Relaxed point defects in AgAlSe2 (I-42d)

Each is one defect in a periodic cell, named by the atoms that it adds and removes. Nearby atoms may have rearranged, and its site needn't be the most stable one. Unless it was free, the lattice is the bulk crystal's, which may come from another functional.

One Al vacancy (Ag12Al11Se24, charge -3), relaxed in r2SCAN:
47
Lattice="-9.0043 3.0014 -5.4641 -3.0014 9.0043 5.4641 3.0014 9.0043 -5.4641" pbc="T T T"
Ag -6.011 12.005 -10.845
Al -3.011 11.906 -8.212
Ag -5.85 9.11 -8.088
Ag -6.136 14.881 -8.094
Se -7.511 7.313 -6.837
Se -4.557 10.945 -6.823
Se -7.494 13.14 -6.766
Ag -3.188 9.118 -5.671
Al -5.994 6.014 -5.488
Al -0.052 12.019 -5.471
Al -5.989 17.946 -5.476
Ag -8.931 9.104 -5.253
Ag -3.059 14.879 -5.229
Se -1.354 10.513 -4.157
Se -7.237 4.515 -4.111
Se -4.731 7.501 -4.108
Se -7.115 10.525 -4.144
Se -4.88 13.441 -4.143
Se -7.281 16.505 -4.087
Se 1.241 7.517 -4.042
Al -6.119 8.986 -2.763
Ag -8.874 11.862 -2.82
Ag -3.096 12.13 -2.826
Al -5.9 14.981 -2.783
Ag -3.01 6.035 -2.719
Al -0.011 9.142 -2.7
Al 0.007 14.994 -2.711
Ag -3.031 17.992 -2.725
Se -1.506 1.738 -1.359
Se -4.501 4.285 -1.405
Se -1.492 7.729 -1.364
Se -4.49 10.219 -1.395
Se -7.515 13.77 -1.412
Se -7.503 7.626 -1.338
Se -10.503 10.271 -1.344
Se -1.504 13.743 -1.335
Se -4.529 16.318 -1.295
Ag 0.083 11.927 -0.151
Ag -5.954 12.043 -0.129
Al -2.993 8.997 -0.011
Al -2.991 15.051 0.023
Se -7.672 10.501 1.27
Se -1.739 4.5 1.358
Se -4.265 7.49 1.378
Se -1.715 10.481 1.392
Se -4.265 13.5 1.36
Al -2.977 12.004 2.736

One Al vacancy (Ag12Al11Se24, charge -2, atomic moments summing to 0.7 μB), relaxed in r2SCAN:
47
Lattice="-9.0043 3.0014 -5.4641 -3.0014 9.0043 5.4641 3.0014 9.0043 -5.4641" pbc="T T T"
Ag -6.004 12.016 -10.851
Al -2.999 11.92 -8.22
Ag -5.871 9.046 -8.114
Ag -6.104 14.929 -8.132
Se -4.576 10.896 -6.872
Se -7.515 7.303 -6.828
Se -7.503 13.207 -6.795
Ag -3.16 9.152 -5.639
Al -5.987 6.014 -5.482
Al -0.04 12.009 -5.475
Ag -8.94 14.957 -5.541
Ag -8.96 9.078 -5.273
Ag -3.094 14.863 -5.22
Se -7.145 10.526 -4.166
Se -7.234 4.518 -4.102
Se -4.715 7.517 -4.119
Se -1.343 10.52 -4.125
Se -4.931 13.424 -4.149
Se -7.255 16.498 -4.092
Se 1.265 7.504 -4.046
Al -6.086 9.007 -2.773
Ag -8.883 11.855 -2.807
Ag -3.102 12.159 -2.847
Al -5.907 14.978 -2.751
Ag -3.022 6.028 -2.72
Al -0.002 9.089 -2.707
Al 0.003 15.001 -2.708
Ag -3.018 17.99 -2.73
Se -1.504 1.728 -1.357
Se -4.512 4.284 -1.383
Se -1.491 7.721 -1.359
Se -4.472 10.245 -1.411
Se -7.52 13.758 -1.408
Se -7.477 7.646 -1.336
Se -10.505 10.273 -1.339
Se -1.511 13.735 -1.341
Se -4.524 16.327 -1.293
Ag -5.952 12.04 -0.12
Al -8.975 8.962 -0.015
Al -2.997 9 -0.011
Al -2.998 15.042 0.028
Se -7.663 10.506 1.283
Se -1.74 4.493 1.372
Se -4.272 7.479 1.362
Se -1.714 10.473 1.396
Se -4.27 13.5 1.368
Al -2.981 12 2.736

One interstitial Al atom (Ag12Al13Se24, charge +3), loosely relaxed in r2SCAN:
49
Lattice="-9.0043 3.0014 -5.4641 -3.0014 9.0043 5.4641 3.0014 9.0043 -5.4641" pbc="T T T"
Ag -5.987 11.984 -10.877
Ag -6.027 8.973 -8.203
Ag -6.064 14.991 -8.195
Se -4.54 10.744 -6.913
Se -7.595 7.357 -6.829
Se -7.515 13.279 -6.804
Al -6.195 6.008 -5.497
Ag -3.006 9.244 -5.477
Al -5.976 12.016 -5.508
Al -0.009 12.038 -5.422
Ag -8.962 14.973 -5.423
Ag -9.051 9.099 -5.33
Al -3.001 5.992 -5.218
Se -4.716 7.476 -4.214
Se -7.313 4.51 -4.079
Se 1.294 7.523 -4.06
Se -7.157 10.462 -4.113
Se -1.261 10.519 -4.071
Se -4.677 13.488 -4.132
Se -7.296 16.527 -4.107
Ag -9.18 11.687 -3.077
Al -5.995 14.991 -2.913
Ag -2.947 12.068 -2.764
Al -6.008 3.02 -2.742
Al -0.002 9.018 -2.709
Ag -3.001 6.02 -2.604
Al -5.991 9.063 -2.6
Se -4.497 4.272 -1.371
Se -7.486 7.695 -1.393
Se -4.376 10.282 -1.403
Se -1.441 13.688 -1.362
Se -1.52 1.7 -1.277
Se -1.498 7.734 -1.34
Se -10.518 10.293 -1.334
Se -7.434 13.776 -1.276
Se -4.568 16.216 -1.268
Al -9.002 8.976 -0.051
Ag -5.979 6.006 -0.023
Ag -5.971 11.721 0.043
Al -2.81 15.011 -0.007
Al -2.995 8.98 0.059
Se -4.283 13.522 1.271
Se -1.721 4.519 1.384
Se -4.297 7.476 1.383
Se -7.789 10.469 1.38
Se -1.737 10.545 1.397
Ag -5.817 9.252 2.48
Al -2.98 6.006 2.752
Al -3.014 11.914 2.866

One interstitial Al atom (Ag12Al13Se24, charge +2, atomic moments summing to 0.6 μB), relaxed in r2SCAN:
49
Lattice="-9.0043 3.0014 -5.4641 -3.0014 9.0043 5.4641 3.0014 9.0043 -5.4641" pbc="T T T"
Ag -6 12.017 -10.858
Ag -6.008 9.012 -8.16
Ag -6.024 15.034 -8.185
Se -7.506 13.272 -6.87
Se -7.563 7.333 -6.824
Se -4.486 10.721 -6.843
Ag -3.023 8.985 -5.464
Al -5.997 12.016 -5.526
Ag -8.948 14.997 -5.488
Al -6.017 18.006 -5.477
Al -6.173 6.062 -5.427
Ag -9.032 9.08 -5.39
Al -2.974 6.033 -5.177
Se -4.687 13.483 -4.158
Se -7.297 4.505 -4.06
Se 1.297 7.494 -4.078
Se -4.858 7.581 -4.094
Se -7.25 10.548 -4.108
Se -1.277 10.469 -4.144
Se -7.306 16.53 -4.098
Ag -9.194 11.721 -2.935
Al -5.991 14.988 -2.916
Ag -2.998 11.955 -2.792
Al -5.995 3.011 -2.719
Al -0.019 8.996 -2.746
Ag -2.991 5.997 -2.617
Al -6.066 9.124 -2.631
Se -4.49 4.277 -1.354
Se -7.513 7.741 -1.357
Se -1.516 7.737 -1.362
Se -1.46 13.646 -1.443
Se -4.474 16.177 -1.37
Se -1.484 1.699 -1.321
Se -10.569 10.27 -1.3
Se -4.475 10.317 -1.334
Se -7.473 13.84 -1.314
Al -2.99 3.005 0.01
Ag -5.978 6.034 -0.021
Al -2.999 9.003 0.03
Al -2.792 14.935 -0.007
Ag -5.98 11.974 0.075
Se -4.123 13.428 1.336
Se -1.712 4.507 1.355
Se -4.281 7.497 1.38
Se -7.757 10.512 1.36
Se -1.657 10.495 1.363
Ag -5.891 9.18 2.561
Al -2.981 5.989 2.721
Al -2.928 11.886 2.807

Se in place of one Ag atom (Ag11Al12Se25, charge +1), loosely relaxed in r2SCAN:
48
Lattice="-9.0043 3.0014 -5.4641 -3.0014 9.0043 5.4641 3.0014 9.0043 -5.4641" pbc="T T T"
Ag -5.979 8.956 -8.289
Ag -6.048 15.058 -8.089
Se -7.5 7.3 -6.85
Se -4.548 10.731 -6.913
Se -7.52 13.285 -6.805
Al -5.939 6.031 -5.544
Ag -8.988 9.041 -5.455
Ag -3.028 9.049 -5.54
Al -6.001 11.994 -5.479
Al -0.095 12.097 -5.412
Ag -9.026 14.995 -5.399
Ag -2.955 15.021 -5.405
Se 2.485 9.537 -5.128
Se -7.227 4.619 -4.069
Se -4.688 7.512 -4.149
Se 1.234 7.495 -4.135
Se -7.251 10.491 -4.1
Se -1.307 10.498 -4.133
Se -4.695 13.474 -4.126
Se -7.229 16.466 -4.122
Al -6.001 2.965 -2.771
Ag -3.001 6.027 -2.755
Al -5.968 8.989 -2.753
Al -5.992 14.948 -2.768
Ag -3.059 17.872 -2.829
Al -0.025 9.059 -2.722
Ag -3.029 11.971 -2.721
Ag -9.015 11.851 -2.636
Se -1.641 1.773 -1.43
Se -4.528 4.305 -1.415
Se -7.425 7.698 -1.365
Se -1.491 7.721 -1.391
Se -7.504 13.686 -1.407
Se -1.471 13.674 -1.403
Se -4.532 16.242 -1.363
Se -4.494 10.26 -1.345
Se -10.516 10.235 -1.246
Al -3.008 14.924 -0.112
Al -8.957 8.958 -0.041
Al -2.988 8.981 -0.006
Ag -5.989 12.013 -0.001
Se -1.694 4.503 1.348
Se -4.208 7.476 1.398
Se -1.674 10.422 1.403
Se -7.701 10.489 1.354
Se -4.242 13.494 1.378
Al -2.889 11.999 2.661
Al -2.916 5.992 2.777

Se in place of one Al atom (Ag12Al11Se25, charge +1), relaxed in r2SCAN:
48
Lattice="-9.0043 3.0014 -5.4641 -3.0014 9.0043 5.4641 3.0014 9.0043 -5.4641" pbc="T T T"
Ag -6.025 8.895 -8.274
Se -4.429 10.563 -6.976
Se -7.602 13.425 -6.914
Se -7.512 7.271 -6.817
Al -6.002 6 -5.464
Ag -2.967 8.98 -5.461
Ag 2.988 9.018 -5.452
Se -6.026 11.992 -5.484
Se -7.27 4.486 -4.108
Se -4.708 7.495 -4.105
Se 1.285 7.504 -4.086
Se -1.293 10.511 -4.113
Se -7.25 16.472 -4.137
Se -7.405 10.414 -3.978
Se -4.605 13.583 -4
Al -5.958 2.994 -2.786
Ag -8.997 6.02 -2.806
Al -0.045 8.982 -2.772
Ag -3.01 5.992 -2.704
Al -5.963 8.953 -2.698
Ag -9.061 12.035 -2.66
Ag -2.952 11.984 -2.683
Al -6.011 15.039 -2.686
Se -1.504 1.729 -1.361
Se -4.532 4.273 -1.357
Se -7.526 7.712 -1.389
Se -1.497 7.728 -1.358
Se -4.502 10.284 -1.36
Se -7.497 13.73 -1.359
Se -1.517 13.755 -1.364
Se -4.47 16.296 -1.369
Se -10.527 10.277 -1.341
Al -3.013 3 -0.021
Ag -0.036 5.965 -0.003
Ag -5.984 6.058 -0.008
Al -8.999 9.007 -0.015
Al -2.997 9.01 -0.003
Ag -5.986 12.017 0.012
Ag -0.08 12.05 0.04
Al -3.008 15.008 0.024
Se -7.696 10.481 1.343
Se -1.755 4.496 1.367
Se -4.266 7.512 1.364
Se -1.735 10.504 1.381
Se -4.284 13.512 1.381
Al -3.007 6.011 2.733
Ag -5.975 9.015 2.731
Al -3.014 12.007 2.737

Ag in place of one Se atom (Ag13Al12Se23, charge +3), relaxed in r2SCAN:
48
Lattice="-9.0043 3.0014 -5.4641 -3.0014 9.0043 5.4641 3.0014 9.0043 -5.4641" pbc="T T T"
Ag -6.087 8.588 -8.042
Ag -6.556 15.272 -7.717
Al -2.566 11.306 -7.561
Se -4.754 10.741 -7.031
Se -7.586 13.188 -6.736
Se -7.798 7.317 -6.558
Al -5.613 6.769 -6.016
Ag -3.035 9.352 -5.606
Al -5.977 12.064 -5.403
Al -5.956 17.93 -5.395
Se -4.58 7.622 -4.099
Se -1.189 10.499 -4.108
Se -4.559 13.459 -4.096
Se -7.224 16.455 -4.056
Se -7.222 10.593 -3.998
Se 1.317 7.344 -3.913
Ag -9.493 11.526 -3.12
Al -5.804 14.991 -2.792
Ag -3.089 5.87 -2.738
Al -0.025 8.925 -2.709
Al -6.007 9.009 -2.723
Ag -2.959 11.836 -2.667
Al -0.065 15.027 -2.727
Ag -2.795 17.88 -2.447
Se -7.663 13.929 -1.662
Se -1.675 7.75 -1.451
Se -7.536 7.694 -1.422
Se -1.567 13.741 -1.397
Se -1.506 1.866 -1.337
Se -4.571 4.245 -1.267
Se -4.609 10.315 -1.297
Se -4.541 16.322 -1.255
Se -10.637 10.236 -1.13
Ag -8.48 11.791 -0.509
Ag -5.809 12.435 -0.315
Ag -0.614 17.781 -0.27
Ag 0.032 12.131 -0.086
Ag -6.016 6.129 0.045
Al -3.036 9.086 -0.002
Al -2.987 15.018 0.047
Al -2.956 3.114 0.099
Ag -0.099 6.428 0.118
Se -1.685 10.574 1.314
Se -1.677 4.659 1.371
Se -4.269 7.551 1.371
Se -7.552 10.367 1.447
Se -4.268 13.535 1.404
Al -2.977 12.008 2.703

Ag in place of one Se atom (Ag13Al12Se23, charge -1), relaxed in r2SCAN:
48
Lattice="-9.0043 3.0014 -5.4641 -3.0014 9.0043 5.4641 3.0014 9.0043 -5.4641" pbc="T T T"
Ag -5.772 9.194 -8.217
Al -3.239 12.115 -7.867
Ag -4.944 14.143 -7.679
Se -7.551 7.557 -7.048
Se -7.372 13.195 -6.823
Se -4.364 10.51 -6.459
Al -6.171 5.945 -5.901
Ag -8.859 14.957 -5.509
Ag -8.992 9.008 -5.29
Al -6.005 11.855 -5.34
Ag -2.877 8.563 -5.194
Ag -7.183 4.096 -4.536
Se -4.969 7.309 -4.182
Se -4.611 13.47 -4.174
Se 1.327 7.471 -4.126
Se -1.214 10.43 -4.118
Se -7.21 16.523 -4.14
Se -7.392 10.597 -3.889
Ag -2.993 6.139 -2.875
Al -6.062 8.95 -2.82
Al -5.826 15.048 -2.844
Al 0.077 8.985 -2.724
Ag -2.98 11.917 -2.738
Ag -10.024 12.814 -1.753
Se -7.336 13.83 -1.555
Se -1.528 1.846 -1.518
Se -10.48 10.186 -1.508
Se -4.321 16.367 -1.505
Se -4.371 4.265 -1.365
Se -7.556 7.71 -1.416
Se -1.452 7.709 -1.365
Se -4.531 10.204 -1.411
Se -1.457 13.663 -1.401
Ag -0.334 17.817 -0.446
Ag -5.94 6.002 -0.164
Ag -6.098 11.962 -0.096
Al -2.95 15.003 -0.095
Al -2.935 3.013 0.043
Al -8.99 9.042 -0.025
Al -2.992 8.987 -0.038
Se -4.349 13.561 1.202
Se -4.25 7.473 1.335
Se -1.747 10.583 1.283
Se -7.93 10.677 1.357
Se -1.587 4.323 1.49
Ag -6.021 9.2 2.468
Al -2.966 5.883 2.63
Al -3.007 12.157 2.606

Ag in place of one Se atom (Ag13Al12Se23, charge -3), relaxed in r2SCAN:
48
Lattice="-9.0043 3.0014 -5.4641 -3.0014 9.0043 5.4641 3.0014 9.0043 -5.4641" pbc="T T T"
Ag -5.933 13.476 -8.582
Ag -5.746 9.258 -8.209
Al -3.62 12.77 -7.482
Se -7.445 7.473 -7.02
Se -7.592 13.156 -6.591
Se -4.405 10.669 -6.446
Al -6 5.883 -5.751
Ag 2.902 8.989 -5.409
Ag -8.949 15.143 -5.404
Ag -2.777 8.714 -5.331
Ag -8.924 8.95 -5.327
Al -6.059 11.862 -5.241
Ag -6.727 3.914 -4.47
Se -4.781 7.478 -4.207
Se -4.61 13.517 -4.215
Se -7.16 16.593 -4.172
Se 1.224 7.37 -4.103
Se -1.146 10.424 -4.071
Se -7.404 10.565 -3.806
Al -5.766 15.139 -2.879
Ag -3.081 6.023 -2.801
Al -6.014 8.935 -2.768
Ag -2.989 11.925 -2.829
Al 0.077 8.917 -2.68
Ag -9.97 12.81 -1.703
Se -7.167 13.887 -1.552
Se -4.221 16.455 -1.594
Se -1.438 1.729 -1.538
Se -7.546 7.628 -1.505
Se -10.607 10.184 -1.482
Se -4.457 10.213 -1.409
Se -1.525 13.668 -1.442
Se -4.27 4.139 -1.319
Se -1.482 7.632 -1.345
Ag -5.887 5.96 -0.289
Al -8.939 9.051 -0.186
Ag -6.118 11.84 -0.073
Al -3.043 14.986 -0.106
Al -2.962 8.965 -0.017
Al -2.784 2.918 0.067
Se -8.062 10.699 1.225
Se -4.378 13.497 1.212
Se -4.287 7.475 1.304
Se -1.712 10.557 1.317
Se -1.55 4.325 1.533
Ag -6.024 9.458 2.249
Al -2.991 5.89 2.609
Al -2.984 12.139 2.635

Ag in place of one Se atom (Ag13Al12Se23, charge +2, atomic moments summing to 0.5 μB), loosely relaxed in r2SCAN:
48
Lattice="-9.0043 3.0014 -5.4641 -3.0014 9.0043 5.4641 3.0014 9.0043 -5.4641" pbc="T T T"
Ag -6.045 8.674 -7.945
Ag -6.629 15.327 -7.652
Al -2.363 11.048 -7.459
Se -4.691 10.748 -6.955
Se -7.577 13.182 -6.687
Se -7.737 7.269 -6.519
Al -5.49 6.852 -6.016
Ag -3.049 9.156 -5.531
Ag -8.898 15.187 -5.548
Al -5.924 12.058 -5.403
Al -0.001 12.092 -5.342
Se -7.209 10.505 -4.067
Se -4.598 13.517 -4.09
Se -4.577 7.529 -3.975
Se -1.214 10.481 -4.039
Se -7.206 16.549 -4.047
Se 1.296 7.357 -3.872
Ag -9.795 11.341 -3.565
Al -5.858 15.027 -2.757
Al -0.034 8.943 -2.653
Al -5.991 8.971 -2.692
Ag -2.974 11.913 -2.697
Al -0.147 15.097 -2.688
Ag -3.07 5.835 -2.562
Ag -3.194 18.288 -2.592
Ag -7.888 11.285 -1.583
Se -7.545 13.94 -1.487
Se -7.527 7.657 -1.399
Se -1.485 1.832 -1.264
Se -1.679 7.778 -1.344
Se -4.602 10.358 -1.326
Se -1.579 13.748 -1.347
Se -4.469 16.32 -1.291
Se -4.607 4.188 -1.242
Se -10.615 10.304 -1.247
Ag -0.519 17.764 -0.192
Al -8.961 8.996 -0.003
Ag -5.863 12.323 -0.028
Ag -5.921 6.13 0.069
Ag -0.122 6.24 0.061
Al -3.101 9.128 0.051
Al -3.006 15.021 0.084
Se -7.734 10.681 1.158
Se -1.714 10.668 1.28
Se -1.783 4.669 1.42
Se -4.389 7.7 1.499
Se -4.26 13.572 1.504
Al -2.984 12.013 2.775

Ag in place of one Se atom (Ag13Al12Se23, charge -2, atomic moments summing to 0.5 μB), relaxed in r2SCAN:
48
Lattice="-9.0043 3.0014 -5.4641 -3.0014 9.0043 5.4641 3.0014 9.0043 -5.4641" pbc="T T T"
Ag -5.759 9.21 -8.247
Al -3.309 12.107 -7.947
Ag -4.936 14.183 -7.668
Se -7.522 7.554 -7.061
Se -7.372 13.194 -6.829
Se -4.363 10.509 -6.464
Al -6.178 5.956 -5.794
Ag -8.864 14.961 -5.519
Al -5.999 11.854 -5.353
Ag -8.973 8.994 -5.316
Ag -2.816 8.607 -5.191
Ag -7.253 4.134 -4.527
Se -4.88 7.392 -4.168
Se -4.615 13.471 -4.175
Se -7.204 16.518 -4.159
Se 1.279 7.443 -4.119
Se -1.192 10.451 -4.109
Se -7.383 10.6 -3.897
Ag -3 6.1 -2.834
Al -6.023 8.98 -2.816
Al -5.844 15.038 -2.841
Al 0.074 8.978 -2.723
Ag -2.979 11.912 -2.747
Ag -10.057 12.82 -1.726
Se -10.482 10.148 -1.551
Se -1.526 1.807 -1.537
Se -7.362 13.851 -1.545
Se -4.322 16.352 -1.519
Se -4.414 4.228 -1.385
Se -7.522 7.736 -1.414
Se -1.455 7.715 -1.353
Se -4.526 10.234 -1.378
Se -1.472 13.662 -1.404
Ag -0.272 17.83 -0.308
Ag -5.93 5.997 -0.166
Al -8.998 9.051 -0.054
Ag -6.145 11.971 -0.107
Al -2.984 14.984 -0.084
Al -2.93 3.002 -0.009
Al -2.987 8.997 -0.024
Se -4.363 13.526 1.214
Se -4.242 7.463 1.328
Se -1.732 10.58 1.286
Se -1.596 4.316 1.446
Se -7.93 10.653 1.356
Ag -6.018 9.183 2.457
Al -2.96 5.858 2.615
Al -2.997 12.14 2.628

Al in place of one Se atom (Ag12Al13Se23, charge +3), relaxed in r2SCAN:
48
Lattice="-9.0043 3.0014 -5.4641 -3.0014 9.0043 5.4641 3.0014 9.0043 -5.4641" pbc="T T T"
Ag -6.093 8.785 -8.317
Ag -6.563 15.394 -7.631
Al -2.522 11.239 -7.416
Se -4.728 10.672 -6.984
Se -7.481 13.148 -6.863
Se -7.568 7.28 -6.784
Al -5.988 6.024 -5.573
Ag -3.034 9.187 -5.647
Ag -8.948 9.137 -5.502
Al -5.955 17.911 -5.48
Al -6.005 11.982 -5.392
Se -4.732 7.495 -4.171
Se -4.622 13.465 -4.152
Se -7.26 16.457 -4.163
Se 1.272 7.457 -4.084
Se -1.244 10.501 -4.122
Se -7.304 10.53 -4.028
Al -5.891 14.998 -2.867
Ag -3.07 5.998 -2.799
Al -5.99 8.99 -2.767
Al -0.044 8.936 -2.737
Ag -2.938 11.994 -2.704
Ag -8.95 12.076 -2.594
Ag -2.997 18.129 -2.486
Se -7.443 7.681 -1.358
Se -1.565 7.681 -1.401
Se -4.471 10.259 -1.42
Se -7.379 13.769 -1.402
Se -1.482 13.773 -1.367
Se -4.528 16.326 -1.401
Se -1.469 1.852 -1.349
Se -4.474 4.216 -1.312
Se -10.469 10.318 -1.318
Ag -0.245 17.945 -0.157
Ag 0.042 11.946 -0.149
Ag -5.786 12.033 -0.083
Ag -5.899 6.016 0.05
Al -2.973 9.031 -0.024
Al -3.016 15.023 -0.027
Al -2.929 3.089 0.125
Al -9.582 12.413 0.097
Se -7.933 10.783 1.201
Se -1.696 4.687 1.383
Se -4.362 7.664 1.398
Se -1.659 10.505 1.352
Se -4.271 13.549 1.374
Al -3.138 6.088 2.66
Al -2.947 12.035 2.652

Al in place of one Se atom (Ag12Al13Se23, charge -1), relaxed in r2SCAN:
48
Lattice="-9.0043 3.0014 -5.4641 -3.0014 9.0043 5.4641 3.0014 9.0043 -5.4641" pbc="T T T"
Ag -6.318 14.497 -8.59
Ag -5.824 9.154 -8.326
Al -2.955 11.929 -8.156
Se -7.446 7.438 -7.038
Se -4.409 10.618 -6.696
Se -7.576 13.186 -6.633
Al -6.007 6.109 -5.59
Ag -8.918 8.995 -5.497
Al -5.942 11.928 -5.421
Ag -2.808 9.015 -5.307
Ag 2.694 9.457 -4.982
Se -4.635 13.496 -4.151
Se -7.218 16.492 -4.182
Al -7.215 4.516 -4.12
Se -4.652 7.54 -4.14
Se 1.212 7.468 -4.088
Se -7.266 10.5 -4.03
Se -1.151 10.557 -3.992
Al -5.936 14.998 -2.825
Ag -3.067 5.938 -2.711
Al -5.986 8.933 -2.75
Ag -3.041 11.95 -2.697
Al 0.009 8.951 -2.65
Ag -9.044 11.959 -2.625
Se -7.624 7.613 -1.59
Se -1.55 1.798 -1.47
Se -7.476 13.806 -1.491
Se -1.548 7.684 -1.353
Se -1.509 13.739 -1.379
Se -4.492 16.291 -1.398
Se -4.46 4.215 -1.273
Se -4.553 10.25 -1.325
Se -10.611 10.391 -1.18
Ag -6.023 6.072 -0.163
Al -8.969 8.98 -0.107
Ag -6.128 12.047 -0.052
Al -3.013 9 0.01
Al -3.039 14.992 -0.027
Al -2.894 3.063 0.071
Ag -0.061 12.041 0.063
Se -4.274 7.461 1.335
Se -7.682 10.398 1.321
Se -4.328 13.488 1.297
Se -1.656 4.599 1.446
Se -1.742 10.484 1.395
Ag -5.964 8.959 2.69
Al -2.995 12.071 2.695
Al -2.982 6.076 2.803

Al in place of one Se atom (Ag12Al13Se23, charge -3), loosely relaxed in r2SCAN:
48
Lattice="-9.0043 3.0014 -5.4641 -3.0014 9.0043 5.4641 3.0014 9.0043 -5.4641" pbc="T T T"
Ag -6.758 13.642 -8.838
Ag -5.861 9.219 -8.461
Se -7.424 7.459 -7.195
Se -4.401 10.635 -6.801
Se -7.739 13.011 -6.527
Al -6.218 5.896 -5.675
Ag -2.817 8.917 -5.479
Ag -8.827 8.818 -5.372
Al -5.971 11.788 -5.443
Ag -9.012 15.096 -5.356
Al -7.687 4.098 -4.605
Se -4.63 7.464 -4.302
Se 1.292 7.547 -4.319
Se -4.665 13.409 -4.213
Se -7.132 16.458 -4.168
Se -1.176 10.431 -4.091
Se -7.247 10.445 -3.943
Ag -7.766 6.477 -3.655
Al -6.122 3.007 -2.99
Ag -3.099 5.926 -2.818
Al -5.837 8.89 -2.831
Ag -3.004 11.89 -2.818
Al -5.889 14.93 -2.811
Al 0.024 8.81 -2.746
Al 0.023 14.889 -2.747
Ag -10.171 12.713 -1.569
Se -4.491 4.124 -1.469
Se -7.44 13.753 -1.539
Se -4.364 16.246 -1.52
Se -1.409 1.74 -1.417
Se -1.495 7.514 -1.383
Se -7.302 7.654 -1.368
Se -10.528 10.084 -1.357
Se -4.411 10.183 -1.369
Se -1.535 13.622 -1.42
Ag -6.132 11.932 -0.174
Al -2.955 2.947 -0.094
Ag -5.838 5.848 -0.057
Al -8.893 8.931 -0.119
Al -2.918 8.891 -0.028
Al -3.002 14.95 -0.043
Se -4.348 13.438 1.214
Se -4.22 7.422 1.347
Se -7.661 10.371 1.317
Se -1.73 4.398 1.378
Se -1.706 10.438 1.353
Al -3.003 12.038 2.629
Ag -5.842 9.059 2.687

Al in place of one Se atom (Ag12Al13Se23, charge +2, atomic moments summing to 0.5 μB), relaxed in r2SCAN:
48
Lattice="-9.0043 3.0014 -5.4641 -3.0014 9.0043 5.4641 3.0014 9.0043 -5.4641" pbc="T T T"
Ag -5.992 8.863 -8.268
Ag -6.571 15.382 -7.676
Al -2.25 11.01 -7.427
Se -4.607 10.767 -7.06
Se -7.476 13.138 -6.868
Se -7.527 7.322 -6.81
Al -5.963 6.053 -5.566
Ag -3.076 9.119 -5.627
Ag -8.921 9.135 -5.475
Al -5.942 11.954 -5.454
Se -4.611 13.484 -4.206
Se -7.245 16.474 -4.192
Se 1.224 7.417 -4.06
Se -4.706 7.504 -4.135
Se -1.245 10.496 -4.112
Se -7.272 10.565 -4.032
Al -5.895 14.988 -2.896
Al -5.99 9.003 -2.768
Ag -3.054 5.984 -2.743
Al -0.062 8.937 -2.726
Ag -2.972 11.992 -2.736
Ag -8.969 12.079 -2.531
Ag -3.174 18.279 -2.433
Se -4.469 4.171 -1.353
Se -7.448 7.676 -1.383
Se -1.569 7.69 -1.353
Se -10.537 10.284 -1.406
Se -4.471 10.265 -1.41
Se -1.499 13.74 -1.379
Se -7.371 13.793 -1.417
Se -4.524 16.269 -1.401
Se -1.397 1.795 -1.29
Ag 0.052 11.95 -0.152
Al -8.994 8.937 -0.1
Ag -5.834 12.01 -0.062
Ag -5.835 6.012 0.003
Al -3.006 9.03 0.017
Al -3.031 14.971 -0.022
Ag -0.199 17.904 -0.032
Al -2.933 3.073 0.094
Al -9.721 12.544 0.23
Se -8.044 10.873 1.048
Se -1.731 4.687 1.355
Se -1.656 10.509 1.357
Se -4.285 13.505 1.395
Se -4.433 7.709 1.452
Al -3.17 6.089 2.648
Al -2.928 12.028 2.687

Al in place of one Se atom (Ag12Al13Se23, charge -2, atomic moments summing to 0.4 μB), loosely relaxed in r2SCAN:
48
Lattice="-9.0043 3.0014 -5.4641 -3.0014 9.0043 5.4641 3.0014 9.0043 -5.4641" pbc="T T T"
Ag -6.714 13.761 -8.865
Ag -5.871 9.2 -8.514
Al -3.141 11.839 -8.394
Se -7.45 7.481 -7.191
Se -4.438 10.544 -6.764
Se -7.702 13.022 -6.604
Al -6.181 5.923 -5.796
Ag -2.842 8.831 -5.443
Ag -8.848 8.866 -5.379
Al -5.984 11.793 -5.444
Ag -9.009 15.051 -5.36
Al -7.559 4.147 -4.545
Se -4.726 7.411 -4.279
Se 1.291 7.583 -4.305
Se -4.648 13.409 -4.246
Se -7.136 16.45 -4.186
Se -1.219 10.424 -4.094
Se -7.272 10.469 -3.937
Ag -7.795 6.587 -3.762
Ag -3.112 5.93 -2.81
Al -5.866 8.921 -2.81
Ag -2.998 11.928 -2.802
Al -5.86 14.938 -2.848
Al -0.023 8.81 -2.74
Al 0.012 14.913 -2.738
Ag -10.095 12.682 -1.551
Se -7.404 13.753 -1.564
Se -4.51 4.07 -1.521
Se -4.361 16.246 -1.511
Se -1.525 7.516 -1.374
Se -7.311 7.63 -1.388
Se -4.413 10.201 -1.375
Se -1.513 13.625 -1.397
Se -1.336 1.717 -1.309
Se -10.518 10.101 -1.344
Ag -6.117 11.943 -0.151
Al -2.992 2.926 -0.095
Ag -5.802 5.829 -0.09
Al -8.882 8.913 -0.127
Al -2.942 8.901 -0.012
Al -2.98 14.964 -0.041
Se -4.345 13.461 1.231
Se -1.77 4.418 1.343
Se -7.632 10.337 1.321
Se -4.247 7.427 1.354
Se -1.721 10.436 1.386
Al -3.024 12.041 2.641
Ag -5.807 9.081 2.762
